Relaxed structures from a DFT study of anatase TiO2 with 1 Be for Ti and 2 Ta for Ti in 16 formula units; lowest arrangement found, stress-free

They can include metastable forms, forms that only their symmetry keeps from distorting, and reference structures, such as a clean host or a free molecule. Many lattices were held, and may come from another functional. Learned potentials proposed many of the starting structures, and made any amorphous part.

A crystal, started in the anatase structure (1 Be, 32 O, 2 Ta and 13 Ti atoms), loosely relaxed in PBEsol with the lattice free:
48
Lattice="7.5894 -0.0019 -0.01 -0.0019 7.5891 0.0122 -0.0124 0.0152 9.5626" pbc="T T T"
Ti 3.761 7.506 0.035
O 0.086 1.884 0.398
O 3.745 1.881 0.411
O 3.889 5.663 0.405
O 7.508 5.665 0.378
O 0.076 3.776 1.974
O 3.782 3.775 1.98
O 3.861 7.557 2.01
O 7.58 7.562 1.981
Ti 3.811 1.88 2.325
Ti 0.056 1.892 2.374
Ti 3.869 5.653 2.429
Ti -0.001 5.664 2.47
O 1.929 1.851 2.786
O 5.724 1.925 2.754
O 5.725 5.597 2.775
O 1.929 5.699 2.803
O 0.051 1.869 4.361
O 3.813 1.923 4.359
O 3.832 5.606 4.384
O 0.032 5.662 4.389
Ta 5.721 1.793 4.82
Ti 1.944 1.907 4.79
Ti 1.945 5.675 4.759
Ti 5.716 5.68 4.906
O 5.701 7.521 4.946
O 5.781 3.743 5.206
O 1.906 3.781 5.168
O 1.967 7.575 5.174
O 1.916 1.903 6.733
O 5.634 1.83 6.783
O 5.663 5.62 6.76
O 1.941 5.666 6.75
Ti 1.931 7.566 7.117
Ti 1.91 3.793 7.168
Ti 5.692 3.859 7.18
O 3.761 0.071 7.621
Be 5.235 0.562 7.584
O 0.014 3.767 7.59
O 3.79 3.756 7.591
O 0.123 7.596 7.562
O 5.655 0.189 9.084
O 5.7 3.732 9.175
O 1.901 3.853 9.156
O 1.921 7.513 9.243
Ti 0 3.796 9.544
Ta 7.545 7.563 9.456
Ti 3.793 3.782 9.558

A crystal, started in the anatase structure (1 Be, 32 O, 2 Ta and 13 Ti atoms), loosely relaxed in PBEsol with the lattice free:
48
Lattice="7.5528 0.0039 0.0013 0.0039 7.5926 -0.0267 0.0016 -0.0332 9.585" pbc="T T T"
Ti 3.726 0.025 0.027
Ti 0.007 7.591 0.035
Ti 0.008 3.821 0.107
Ti 3.731 3.784 0.075
O 3.8 1.913 0.445
O 0.024 5.707 0.433
O 3.731 5.706 0.404
O 7.502 1.917 0.471
O 3.857 0.029 2.008
O 7.463 0.019 2.041
O 0.077 3.822 2.039
O 3.694 3.809 2.014
Ti 3.77 5.706 2.347
Ti 3.775 1.881 2.433
Ti 7.549 1.889 2.429
Ti 0.074 5.716 2.474
O 1.883 1.834 2.823
O 5.634 5.642 2.778
O 1.914 5.922 2.821
O 5.659 1.995 2.851
O 3.784 1.849 4.406
O 7.533 1.871 4.418
O 7.511 5.726 4.363
O 3.744 5.791 4.364
Be 2.219 6.253 4.375
Ti 1.88 1.865 4.816
Ti 5.66 1.895 4.826
Ta 5.654 5.697 4.807
O 1.906 3.706 5.199
O 1.913 7.545 5.211
O 5.658 0.02 5.274
O 5.623 3.782 5.257
O 1.845 1.841 6.81
O 5.675 1.906 6.836
O 5.636 5.69 6.833
O 1.91 5.71 7.027
Ta 1.875 3.841 7.093
Ti 1.873 7.546 7.15
Ti 5.661 0.032 7.308
Ti 5.659 3.771 7.293
O 3.77 3.74 7.638
O 7.535 3.79 7.635
O 3.766 0.036 7.654
O 7.539 -0.005 7.66
O 1.873 3.708 9.231
O 5.654 3.795 9.226
O 5.658 7.56 9.2
O 1.872 0.028 9.261

A crystal, started in the anatase structure (1 Be, 32 O, 2 Ta and 13 Ti atoms), loosely relaxed in PBEsol with the lattice free:
48
Lattice="7.5967 -0.0031 -0.0217 -0.0031 7.5539 0.0018 -0.0269 0.0022 9.5925" pbc="T T T"
Ti 0.003 0.007 0.008
Ti 3.782 3.705 0.041
Ti 0.021 3.777 0.002
O 3.743 5.694 0.344
O 3.993 1.862 0.374
O 7.558 1.89 0.374
O 0.07 5.671 0.425
O 3.878 0.029 1.926
Be 4.334 1.552 1.913
O 3.816 3.82 1.928
O 7.572 3.791 1.971
O 7.551 7.545 1.961
Ti 0.063 1.895 2.401
Ti -0.007 5.668 2.398
Ta 3.782 5.676 2.376
O 1.825 1.871 2.825
O 5.618 1.861 2.764
O 1.873 5.702 2.825
O 5.704 5.67 2.827
O 7.539 1.931 4.35
O -0.015 5.66 4.408
O 3.785 5.695 4.404
O 3.723 1.875 4.64
Ti 1.878 1.903 4.678
Ta 5.582 1.905 4.725
Ti 5.725 5.674 4.841
Ti 1.87 5.665 4.879
O 1.816 0.017 5.209
O 5.715 -0.001 5.209
O 1.856 3.788 5.211
O 5.671 3.803 5.214
O 1.806 1.908 6.82
O 5.725 1.902 6.815
O 1.899 5.676 6.792
O 5.665 5.676 6.786
Ti 5.699 0.014 7.244
Ti 1.856 0.072 7.155
Ti 1.882 3.755 7.199
Ti 5.659 3.792 7.273
O 3.769 0.041 7.564
O -0.016 3.831 7.634
O 3.774 3.757 7.595
O -0.019 7.528 7.609
O 1.87 0.072 9.178
O 1.889 3.714 9.202
O 5.681 3.85 9.184
O 5.689 7.487 9.154
Ti 3.723 0.006 9.5

A crystal, started in the anatase structure (1 Be, 32 O, 2 Ta and 13 Ti atoms), loosely relaxed in PBEsol with the lattice free:
48
Lattice="7.6271 -0.0043 0.0292 -0.0043 7.5602 -0.0051 0.0363 -0.0063 9.5467" pbc="T T T"
Ti 7.61 3.777 0.037
Ti 3.812 7.557 0.106
O 3.771 1.901 0.429
O 0.014 1.976 0.403
O 0.089 5.667 0.438
O 3.756 5.651 0.438
Be 0.584 7.159 0.453
O 3.9 3.776 2.004
O 0.215 7.532 1.96
O 3.753 7.556 2.033
O 7.561 3.791 2.057
Ti 7.623 1.817 2.256
Ti 3.819 1.906 2.421
Ti 3.803 5.638 2.411
Ti 7.595 5.618 2.405
O 5.74 1.808 2.78
O 1.909 1.971 2.767
O 1.918 5.575 2.798
O 5.717 5.733 2.806
O 3.82 1.93 4.354
O 7.625 1.859 4.4
O 3.813 5.642 4.376
O 7.619 5.702 4.414
Ti 1.852 1.928 4.675
Ti 5.743 1.895 4.716
Ti 1.884 5.644 4.705
Ti 5.705 5.676 4.749
O 1.941 0.007 5.147
O 5.664 0.008 5.193
O 1.882 3.784 5.168
O 5.745 3.784 5.186
O 1.908 1.915 6.746
O 1.975 5.661 6.742
O 5.75 1.904 6.781
O 5.677 5.671 6.775
Ta 1.888 0.015 7.186
Ti 1.946 3.786 7.186
Ti 5.774 3.784 7.19
Ta 5.765 0.011 7.291
O 7.636 7.514 7.448
O 3.796 0.054 7.59
O 3.841 3.758 7.567
O 7.65 3.819 7.576
O 1.943 3.777 9.124
O 5.738 3.805 9.145
O 1.906 7.51 9.175
O 5.636 7.529 9.198
Ti 3.836 3.766 9.54

A crystal, started in the anatase structure (1 Be, 32 O, 2 Ta and 13 Ti atoms), loosely relaxed in PBEsol with the lattice free:
48
Lattice="7.5743 -0.0028 -0.0101 -0.0027 7.5982 0.0196 -0.0125 0.0245 9.5701" pbc="T T T"
Ti 3.765 0.039 0.013
O 3.78 1.911 0.427
O 0.044 1.981 0.399
O 3.739 5.725 0.419
O 0.04 5.786 0.416
O 3.768 0.026 1.987
O 7.51 0.055 1.96
O 3.736 3.815 1.996
Ti -0.004 5.707 2.237
O 7.545 3.87 2.253
Ti 3.727 5.706 2.342
Ti 3.758 1.921 2.391
Ta 7.54 2.005 2.36
O 1.881 1.894 2.825
O 5.631 1.917 2.83
O 5.644 5.743 2.79
O 1.868 5.77 2.799
O 7.542 1.874 4.425
O 3.765 1.963 4.397
O 3.748 5.702 4.386
O 7.559 5.821 4.396
Ti 1.84 5.741 4.781
Ta 5.67 5.718 4.801
Ti 1.883 1.938 4.856
Ti 5.629 1.951 4.873
O 1.918 0.028 5.195
O 5.6 0.037 5.232
O 1.833 3.845 5.176
O 5.697 3.822 5.201
O 1.954 1.921 6.764
O 5.599 1.927 6.808
O 1.815 5.739 6.778
O 5.738 5.722 6.829
Ti 1.891 0.033 7.171
Ti 1.928 3.876 7.176
Ti 5.671 0.058 7.252
Ti 5.739 3.832 7.386
O 3.757 3.887 7.541
O -0.01 0.085 7.576
O 0.018 3.634 7.616
O 3.766 7.567 7.616
Be 0.398 3.269 9.122
O 1.889 3.753 9.128
O 1.887 0.087 9.158
O 5.66 0.068 9.175
O 5.578 3.82 9.181
Ti 3.752 3.837 9.558
Ti 0.001 7.595 9.588

A crystal, started in the anatase structure (1 Be, 32 O, 2 Ta and 13 Ti atoms), relaxed in PBEsol with the lattice free:
48
Lattice="7.587 0.0038 -0.0076 0.0038 7.5867 -0.0155 -0.0094 -0.0193 9.5504" pbc="T T T"
Ti 3.761 0.023 0.032
Ti 0.018 3.816 -0.004
Ti 3.8 3.831 0.011
O 3.896 1.899 0.416
O 7.495 1.902 0.394
O 0.097 5.685 0.403
O 3.732 5.688 0.422
O 3.858 0.008 2.017
O 7.571 0.009 1.989
O 0.068 3.792 1.982
O 3.781 3.796 1.988
Ti 0.023 1.912 2.41
Ti 3.842 1.914 2.365
Ti 0.015 5.689 2.448
Ti 3.833 5.694 2.401
O 1.924 1.875 2.798
O 5.72 1.968 2.797
O 5.718 5.647 2.762
O 1.925 5.72 2.798
O 0.037 1.873 4.391
O 3.817 1.939 4.388
O 3.819 5.625 4.368
O 0.033 5.683 4.37
Ti 1.939 1.889 4.786
Ti 1.942 5.656 4.763
Ti 5.713 5.704 4.818
Ta 5.713 1.822 4.922
O 5.688 7.543 4.973
O 1.897 3.772 5.168
O 5.774 3.824 5.196
O 1.967 7.573 5.156
O 1.944 1.894 6.745
O 1.916 5.655 6.738
O 5.664 1.964 6.816
O 5.637 5.707 6.759
Ti 1.934 7.565 7.097
Ti 1.912 3.783 7.168
Ti 5.693 3.804 7.193
Be 5.242 6.985 7.542
O 0.125 7.555 7.537
O 0.018 3.803 7.592
O 3.789 3.815 7.595
O 3.766 7.481 7.605
O 5.657 7.356 9.058
O 1.922 0.061 9.23
O 1.902 3.698 9.159
O 5.7 3.863 9.176
Ta 7.545 7.57 9.433

A crystal, started in the anatase structure (1 Be, 32 O, 2 Ta and 13 Ti atoms), relaxed in r2SCAN+rVV10 with the lattice free:
48
Lattice="7.5939 0.0044 -0.0082 0.0044 7.5941 -0.012 -0.0102 -0.0149 9.5179" pbc="T T T"
Ti 3.758 0.032 0.032
Ti 0.018 3.824 0.001
Ti 3.802 3.84 0.012
O 3.913 1.905 0.409
O 7.489 1.906 0.385
O 0.11 5.697 0.395
O 3.722 5.698 0.418
O 3.867 0.013 2.015
O 7.569 0.013 1.983
O 0.074 3.798 1.982
O 3.78 3.802 1.988
Ti 0.021 1.914 2.402
Ti 3.852 1.923 2.362
Ti 0.018 5.702 2.438
Ti 3.84 5.705 2.395
O 5.725 5.647 2.748
O 1.926 1.875 2.782
O 5.727 1.98 2.789
O 1.927 5.734 2.787
O 0.037 1.869 4.385
O 3.824 1.949 4.381
O 3.823 5.625 4.361
O 0.033 5.696 4.362
Ti 1.944 1.892 4.766
Ti 1.945 5.663 4.75
Ti 5.721 5.708 4.807
Ta 5.721 1.816 4.915
O 5.68 7.55 4.942
O 1.892 3.778 5.146
O 1.977 7.582 5.136
O 5.78 3.825 5.179
O 1.952 1.897 6.726
O 1.917 5.662 6.725
O 5.649 5.716 6.745
O 5.674 1.963 6.805
Ti 1.911 3.785 7.144
Ti 1.939 7.575 7.076
Ti 5.699 3.807 7.171
Be 5.23 6.967 7.533
O 0.125 7.571 7.504
O 0.018 3.807 7.563
O 3.793 3.825 7.564
O 3.774 7.488 7.577
O 5.659 7.353 9.034
O 1.903 3.697 9.134
O 1.919 0.083 9.201
O 5.705 3.888 9.154
Ta 7.538 -0.006 9.404

A crystal, started in the anatase structure (1 Be, 32 O, 2 Ta and 13 Ti atoms), relaxed in LDA with the lattice free:
48
Lattice="7.5281 0.0033 -0.0083 0.0033 7.5301 -0.0113 -0.0102 -0.0139 9.455" pbc="T T T"
Ti 3.745 0.02 0.02
Ti 0.023 3.788 0.002
Ti 3.772 3.799 0.014
O 3.868 1.886 0.405
O 7.436 1.893 0.389
O 0.102 5.645 0.402
O 3.697 5.65 0.413
O 3.829 0.009 1.996
O 7.509 0.011 1.971
O 0.066 3.766 1.974
O 3.751 3.769 1.974
Ti 3.808 1.898 2.343
Ti 0.017 1.897 2.389
Ti 0.014 5.649 2.425
Ti 3.798 5.654 2.378
O 5.672 5.609 2.736
O 1.908 1.861 2.765
O 5.674 1.95 2.772
O 1.908 5.684 2.767
O 3.785 1.931 4.347
O 0.031 5.644 4.337
O 3.787 5.574 4.33
O 0.036 1.853 4.355
Ti 1.923 1.877 4.739
Ti 1.925 5.618 4.721
Ti 5.668 5.653 4.772
Ta 5.667 1.805 4.886
O 5.628 7.479 4.95
O 1.875 3.747 5.116
O 1.956 7.519 5.099
O 5.732 3.792 5.153
O 1.925 1.882 6.683
O 1.901 5.617 6.679
O 5.594 5.664 6.703
O 5.62 1.944 6.773
Ti 1.92 7.513 7.028
Ti 1.895 3.756 7.098
Ti 5.648 3.782 7.134
Be 5.22 6.966 7.442
O 0.109 7.5 7.445
O 0.018 3.778 7.517
O 3.758 3.788 7.517
O 3.744 7.437 7.513
O 5.609 7.307 8.965
O 1.909 0.07 9.118
O 1.886 3.672 9.077
O 5.656 3.846 9.097
Ta 7.485 -0.009 9.345
